Relaxed structures from a DFT study of interstitial F in a stack of amorphous SiO2 between TiN(001) electrodes with 1.7 more O per nm²

They can include metastable forms and reference structures, such as a clean host or a free molecule. Learned potentials proposed many of the starting structures, and made any amorphous part.

A periodic cell (FN65O92Si44Ti65), relaxed in r2SCAN:
267
Lattice="10.79 0 0 0 10.79 0 -0.142 -1.2255 29.3194" pbc="T T T"
N 3.24 2.683 0.049
N 4.905 5.151 0.038
N 2.399 6.878 0.032
N 4.007 9.321 0.044
N 1.554 0.197 0.113
Ti 3.633 0.554 0.094
N 5.746 1.021 0.116
Ti 7.835 1.38 0.132
N 9.933 1.851 0.086
Ti 9.583 3.945 0.088
N 0.779 4.338 0.06
N 9.038 6.025 0.148
Ti 4.43 7.306 0.052
N 6.59 7.694 0.114
N 10.691 8.509 0.137
N 8.252 10.166 0.063
Ti 1.192 2.272 0.198
Ti 2.824 4.749 0.16
Ti 8.65 8.11 0.214
Ti 10.294 10.595 0.223
N 3.668 0.608 2.142
N 5.345 3.108 2.12
N 2.837 4.77 2.141
Ti 4.942 5.172 2.132
N 6.985 5.586 2.123
N 4.481 7.245 2.14
N 6.142 9.743 2.147
Ti 1.603 0.141 2.208
Ti 5.738 1.032 2.163
N 7.809 1.457 2.156
Ti 9.877 1.889 2.194
N 1.187 2.273 2.166
Ti 3.31 2.684 2.161
N 9.463 3.933 2.165
Ti 0.724 4.383 2.192
Ti 9.046 5.974 2.191
N 0.341 6.424 2.156
Ti 2.419 6.891 2.168
Ti 6.53 7.642 2.186
N 8.642 8.085 2.193
Ti 10.768 8.472 2.225
N 1.999 8.911 2.162
Ti 4.048 9.322 2.154
Ti 8.205 10.179 2.209
N 10.298 10.574 2.198
Ti 7.389 3.524 2.275
Ti 3.678 0.614 4.222
Ti 6.964 5.608 4.248
N 1.595 0.189 4.294
N 5.735 1.022 4.282
Ti 7.814 1.421 4.284
N 9.888 1.856 4.323
Ti 1.179 2.269 4.299
N 3.25 2.683 4.266
Ti 5.304 3.107 4.327
N 7.401 3.523 4.288
Ti 9.492 3.934 4.295
N 0.765 4.353 4.291
Ti 2.838 4.766 4.252
N 4.908 5.178 4.268
N 9.055 6.006 4.306
Ti 0.349 6.428 4.291
N 2.409 6.846 4.289
Ti 4.484 7.251 4.286
N 6.559 7.672 4.298
Ti 8.636 8.079 4.323
N 10.725 8.486 4.305
N 4.074 9.331 4.287
Ti 6.158 9.732 4.296
N 8.222 10.15 4.308
Ti 10.293 10.565 4.294
Ti 2 8.909 4.368
N 10.303 -0.231 6.427
Ti 1.631 0.18 6.397
N 3.676 0.623 6.426
Ti 5.729 1.023 6.396
Ti 9.889 1.854 6.444
N 1.172 2.268 6.371
Ti 3.232 2.66 6.358
N 5.329 3.111 6.406
Ti 7.427 3.542 6.408
Ti 0.725 4.367 6.397
N 2.836 4.765 6.409
Ti 4.938 5.194 6.4
N 6.98 5.588 6.44
Ti 9.031 5.966 6.423
Ti 2.422 6.847 6.409
N 4.483 7.259 6.437
Ti 6.548 7.635 6.41
N 8.637 8.069 6.42
Ti 10.721 8.471 6.404
N 2.011 8.906 6.448
Ti 4.089 9.368 6.419
N 6.152 9.736 6.428
Ti 8.202 10.162 6.401
N 7.809 1.443 6.453
N 9.473 3.918 6.466
N 0.337 6.416 6.452
Ti 1.214 2.243 8.401
N 3.244 2.72 8.39
Ti 5.322 3.124 8.379
N 0.766 4.312 8.417
Ti 2.83 4.737 8.442
Ti 8.632 8.041 8.416
Ti 10.286 -0.327 8.468
N 1.626 0.183 8.466
N 5.738 1.049 8.533
Ti 7.781 1.405 8.518
N 7.385 3.529 8.517
N 4.894 5.184 8.535
N 9.035 5.993 8.547
N 2.435 6.828 8.523
Ti 4.475 7.248 8.472
N 6.556 7.641 8.469
N 10.704 8.464 8.546
Ti 2.007 8.935 8.477
N 4.072 9.396 8.485
N 8.243 10.136 8.464
Ti 9.451 4.002 8.599
Ti 6.157 9.769 8.593
N 9.924 1.803 8.699
Ti 0.37 6.421 8.658
Ti 3.682 0.704 8.774
Ti 6.933 5.605 8.797
O 6.325 9.588 10.441
O 0.996 2.122 10.45
O 0.5 6.031 10.476
O 10.43 -0.065 10.578
F 8.343 1.342 10.562
O 3.498 1.394 10.573
Si 10.041 1.72 10.61
O 9.604 3.538 10.687
O 6.858 5.759 10.653
O 2.566 4.103 10.825
O 4.096 8.101 10.864
O 1.684 8.853 10.858
Si 2.433 2.442 11.192
Si 1.485 5.234 11.454
Si 5.396 8.929 11.522
Si 0.564 9.842 11.597
O 8.453 7.569 11.769
Si 2.751 7.946 11.781
Si 7.112 6.636 11.965
O 2.412 6.407 12.075
O 10.119 1.902 12.304
Si 10.022 3.521 12.313
O 5.995 7.71 12.381
O 1.408 0.02 12.518
O 0.596 4.391 12.505
O 10.579 8.816 12.544
O 4.909 10.088 12.534
O 2.409 2.315 12.822
Si 9.312 8.011 13.075
O 7.267 5.749 13.309
O 2.96 8.593 13.251
O 9.097 4 13.542
Si 1.96 0.996 13.663
O 9.713 6.61 13.806
Si 4.014 9.707 13.822
Si 8.62 5.426 14.122
O 8.527 8.96 14.136
O 3.236 0.234 14.337
O 0.861 1.236 14.819
O 4.963 9.054 14.942
O 8.354 5.455 15.716
Si 8.694 9.271 15.73
O 9.951 -0.495 15.971
Si 0.392 0.566 16.227
O 7.192 9.71 16.28
O 9.185 7.899 16.428
Si 5.619 9.199 16.409
Si 9.122 6.345 16.838
O 1.8 0.079 16.914
O 10.558 5.638 17.077
O 5.66 7.744 17.15
O 4.516 -0.656 17.198
O 10.521 1.68 17.18
Si 3.002 -0.525 17.834
O 2.382 8.786 18.129
O 8.408 6.34 18.282
O 1.899 6.101 18.369
Si 0.527 5.236 18.459
O 0.573 3.626 18.633
Si 10.54 2.22 18.694
Si 5.59 7.345 18.724
O 6.06 5.797 18.95
Si 2.528 7.451 19.015
O 3.277 0.383 19.167
O 8.994 2.305 19.223
O 4.091 7.274 19.293
O 6.315 8.61 19.488
O 0.54 1.168 19.638
O 6.906 0.547 19.728
O 10.455 5.723 19.756
Si 8.94 6.276 19.81
O 6.643 3.197 19.95
Si 7.685 1.94 20.132
Si 6.464 4.807 20.181
Si 6.372 -0.847 20.441
O 8.97 7.738 20.436
O 1.832 7.723 20.459
O 7.934 5.323 20.652
Si 3.478 0.288 20.785
O 10.145 -0.817 20.917
O 4.851 -0.59 21.017
Si 0.509 0.318 21.018
O 2.466 5.182 20.952
O 2.011 -0.256 21.304
O 5.298 5.051 21.271
Si 9.018 8.952 21.479
Si 2.004 6.631 21.632
O 7.523 9.596 21.555
O 3.692 1.661 21.65
O 8.189 1.719 21.672
Si 3.83 5.186 21.899
O 0.019 1.311 22.198
O 0.695 6.65 22.525
O 3.422 6.674 22.501
Si 9.353 1.671 22.807
O 9.502 8.403 22.926
O 3.656 4.008 22.955
Si 3.691 2.408 23.098
O 9.122 5.835 23.18
O 9.503 3.17 23.385
Si 10.199 7.022 23.417
O 7.091 4.091 23.72
O 5.144 2.153 23.832
O 2.333 2.077 23.939
Si 8.67 4.46 23.892
O 9.037 0.57 23.988
Si 6.12 3.153 24.65
O -0.041 7.2 24.93
O 1.784 9.199 25.05
O 3.879 0.122 25.108
Si 1.443 2.177 25.289
O 0.317 1.031 25.446
O 9.069 4.72 25.431
Si 9.7 0.218 25.453
O 0.677 3.573 25.525
O 5.136 4.146 25.481
O 4.147 8.231 25.531
O 6.295 6.583 25.584
O 7.132 2.411 25.673
Si 3.224 9.524 25.679
Si 0.556 8.421 25.819
O 10.107 9.492 25.874
Si 10.22 4.155 26.399
Si 5.8 5.255 26.434
Si 5.298 7.567 26.429
O 2.496 1.959 26.52
O 8.623 0.618 26.617
Si 3.741 0.916 26.565
Si 7.966 2.081 27.02
O 3.239 -0.569 27.236
O 9.398 2.95 27.214
O 4.647 6.193 27.237
O 1.219 7.963 27.218
O 4.994 1.573 27.254
O 6.887 4.613 27.384
O -0.002 5.216 27.422
O 5.999 8.596 27.393
N 7.382 2.114 28.661
Ti 1.722 7.715 29.04
Ti 5.112 1.836 29.162
Ti 6.845 4.484 29.285
Ti 0.195 5.23 29.283
Ti 6.07 8.523 29.292

A periodic cell (FN65O92Si44Ti65), relaxed in r2SCAN:
267
Lattice="10.79 0 0 0 10.79 0 -0.142 -1.2255 29.3194" pbc="T T T"
N 3.234 2.691 0.045
N 4.902 5.16 0.038
N 2.394 6.883 0.031
N 4.006 9.328 0.043
N 1.547 0.207 0.11
Ti 3.628 0.563 0.095
N 5.741 1.027 0.115
Ti 7.827 1.383 0.133
N 9.928 1.858 0.097
Ti 9.581 3.957 0.09
N 0.774 4.347 0.058
N 9.033 6.031 0.15
Ti 4.432 7.314 0.052
N 6.582 7.701 0.11
N 10.686 8.517 0.134
N 8.246 10.173 0.063
Ti 1.191 2.28 0.198
Ti 2.818 4.758 0.159
Ti 8.643 8.117 0.215
Ti 10.293 10.602 0.22
N 3.662 0.617 2.143
N 7.804 1.466 2.143
N 5.338 3.115 2.118
N 2.832 4.778 2.14
Ti 4.938 5.179 2.131
N 6.979 5.595 2.122
N 4.475 7.253 2.137
N 6.138 9.751 2.144
Ti 1.596 0.151 2.204
Ti 5.731 1.037 2.166
Ti 9.877 1.897 2.203
N 1.182 2.281 2.168
Ti 3.305 2.692 2.155
N 9.457 3.941 2.154
Ti 0.72 4.392 2.191
Ti 9.041 5.981 2.196
N 0.335 6.432 2.158
Ti 2.413 6.899 2.167
Ti 6.525 7.652 2.184
N 8.636 8.093 2.191
Ti 10.762 8.479 2.217
N 1.993 8.92 2.156
Ti 4.041 9.331 2.152
Ti 8.201 10.188 2.209
N 10.292 10.582 2.198
Ti 7.38 3.535 2.275
Ti 3.67 0.624 4.222
N 1.589 0.197 4.295
N 5.729 1.032 4.278
Ti 7.799 1.433 4.255
N 9.88 1.867 4.328
Ti 1.181 2.277 4.31
N 3.245 2.693 4.263
Ti 5.295 3.113 4.325
N 7.396 3.529 4.291
Ti 9.484 3.951 4.276
N 0.754 4.363 4.295
Ti 2.828 4.772 4.253
N 4.9 5.187 4.262
Ti 6.957 5.613 4.256
N 9.048 6.014 4.304
Ti 0.341 6.436 4.301
N 2.403 6.855 4.282
Ti 4.478 7.261 4.279
N 6.551 7.68 4.292
Ti 8.633 8.086 4.315
N 10.718 8.491 4.3
N 4.067 9.34 4.282
Ti 6.154 9.745 4.303
N 8.214 10.161 4.306
Ti 10.285 10.565 4.309
Ti 1.989 8.922 4.361
N 10.291 -0.219 6.42
Ti 1.619 0.194 6.402
N 3.669 0.633 6.43
Ti 5.732 1.033 6.382
Ti 9.867 1.877 6.392
N 1.158 2.277 6.373
Ti 3.218 2.672 6.357
N 5.32 3.122 6.404
Ti 7.436 3.531 6.41
Ti 0.695 4.362 6.41
N 2.823 4.772 6.405
Ti 4.937 5.208 6.389
N 6.972 5.593 6.441
Ti 9.02 5.959 6.41
Ti 2.421 6.854 6.395
N 4.478 7.268 6.424
Ti 6.539 7.652 6.393
N 8.63 8.077 6.417
Ti 10.713 8.48 6.403
N 2.003 8.917 6.441
Ti 4.081 9.372 6.409
N 6.146 9.747 6.42
Ti 8.193 10.199 6.397
N 7.806 1.456 6.463
N 9.461 3.921 6.479
N 0.329 6.42 6.452
Ti 1.243 2.273 8.384
N 3.233 2.733 8.393
Ti 5.292 3.135 8.373
N 0.742 4.311 8.439
Ti 2.838 4.758 8.425
N 6.546 7.657 8.449
Ti 8.621 8.042 8.404
Ti 10.262 10.433 8.433
N 1.614 0.19 8.477
N 5.723 1.054 8.508
N 7.375 3.539 8.513
N 4.878 5.196 8.53
N 9.024 6.02 8.543
N 2.44 6.843 8.499
Ti 4.465 7.264 8.46
N 10.7 8.472 8.548
Ti 2.012 8.945 8.46
N 4.061 9.395 8.49
N 8.235 10.146 8.462
Ti 0.371 6.439 8.641
Ti 6.157 9.76 8.571
Ti 3.691 0.699 8.742
Ti 7.7 1.427 8.698
Ti 9.401 4.077 8.798
Ti 6.903 5.633 8.775
N 9.914 1.792 8.913
O 6.327 9.576 10.422
F 7.814 1.348 10.516
O 1.124 2.089 10.497
O 0.613 6.083 10.464
O 10.471 -0.191 10.647
O 3.607 1.41 10.576
Si 10.364 1.486 10.568
O 6.818 5.82 10.634
O 9.374 4.108 10.702
O 2.631 4.096 10.849
O 4.143 8.041 10.888
O 1.743 8.801 10.911
Si 2.57 2.45 11.224
Si 1.522 5.219 11.454
Si 5.426 8.922 11.523
Si 0.635 9.737 11.68
O 8.507 7.542 11.787
Si 2.812 7.88 11.82
O 9.929 2.025 12.028
Si 7.137 6.64 11.963
O 2.452 6.353 12.149
Si 9.899 3.66 12.163
O 0.58 4.333 12.418
O 6.062 7.748 12.416
O 1.385 0.041 12.542
O 4.909 10.079 12.524
O 10.654 8.734 12.636
O 2.485 2.292 12.849
Si 9.34 7.962 13.114
O 7.276 5.728 13.294
O 2.997 8.562 13.278
O 9.106 3.973 13.539
Si 2.005 0.985 13.69
O 9.718 6.561 13.847
Si 4.053 9.683 13.83
Si 8.609 5.385 14.135
O 8.555 8.938 14.15
O 3.259 0.197 14.358
O 0.885 1.234 14.824
O 5.016 9.048 14.945
O 8.333 5.426 15.729
Si 8.721 9.251 15.744
O 9.983 -0.517 15.974
Si 0.414 0.556 16.234
O 7.224 9.699 16.299
O 9.201 7.872 16.436
Si 5.65 9.188 16.421
Si 9.118 6.316 16.842
O 1.825 0.076 16.916
O 10.55 5.601 17.079
O 4.536 -0.671 17.203
O 10.534 1.666 17.184
O 5.683 7.731 17.157
Si 3.02 -0.539 17.838
O 2.393 8.774 18.121
O 8.41 6.326 18.289
O 1.893 6.091 18.362
Si 0.526 5.219 18.463
O 0.579 3.609 18.645
Si 10.546 2.204 18.701
Si 5.597 7.329 18.729
O 6.065 5.782 18.956
Si 2.53 7.438 19.009
O 3.29 0.365 19.175
O 8.999 2.285 19.224
O 4.093 7.253 19.282
O 6.313 8.594 19.501
O 0.546 1.15 19.642
O 6.909 0.532 19.734
O 10.458 5.711 19.759
Si 8.943 6.262 19.817
O 6.65 3.183 19.953
Si 7.69 1.924 20.136
Si 6.469 4.792 20.187
O 8.972 7.724 20.443
O 1.838 7.716 20.452
Si 6.374 9.93 20.452
O 7.938 5.308 20.659
Si 3.483 0.276 20.795
O 10.15 -0.831 20.919
O 2.468 5.178 20.95
O 4.856 -0.602 21.03
Si 0.513 0.303 21.024
O 2.016 -0.269 21.31
O 5.3 5.034 21.274
Si 9.022 8.939 21.484
Si 2.011 6.629 21.63
O 7.527 9.584 21.562
O 3.691 1.652 21.657
O 8.194 1.706 21.676
Si 3.831 5.178 21.898
O 0.021 1.298 22.201
O 0.706 6.654 22.528
O 3.43 6.669 22.495
Si 9.357 1.66 22.813
O 9.505 8.395 22.932
O 3.648 4.002 22.955
Si 3.688 2.403 23.104
O 9.137 5.825 23.178
O 9.508 3.161 23.387
Si 10.208 7.016 23.422
O 7.096 4.088 23.717
O 5.143 2.155 23.835
O 2.329 2.075 23.943
Si 8.675 4.454 23.891
O 9.039 0.563 23.995
Si 6.122 3.155 24.651
O -0.036 7.198 24.935
O 3.877 0.126 25.11
O 1.78 9.205 25.053
Si 1.441 2.178 25.295
O 9.066 4.717 25.43
Si 9.699 0.216 25.463
O 0.314 1.032 25.456
O 0.677 3.575 25.528
O 5.139 4.152 25.477
O 4.143 8.236 25.529
O 6.293 6.59 25.581
O 7.134 2.414 25.675
Si 3.221 9.529 25.682
Si 0.558 8.42 25.826
O 10.106 9.49 25.885
Si 10.218 4.157 26.401
Si 5.8 5.261 26.431
Si 5.295 7.573 26.426
O 2.496 1.963 26.524
O 8.62 0.618 26.624
Si 3.741 0.92 26.568
Si 7.964 2.084 27.024
O 3.238 -0.564 27.238
O 9.398 2.952 27.215
O 4.645 6.198 27.233
O 1.226 7.964 27.221
O 4.995 1.578 27.255
O 6.886 4.62 27.382
O -0.009 5.224 27.42
O 5.995 8.603 27.389
N 7.38 2.122 28.662
Ti 1.72 7.72 29.05
Ti 5.106 1.845 29.167
Ti 6.839 4.489 29.282
Ti 0.192 5.239 29.281
Ti 6.061 8.529 29.287
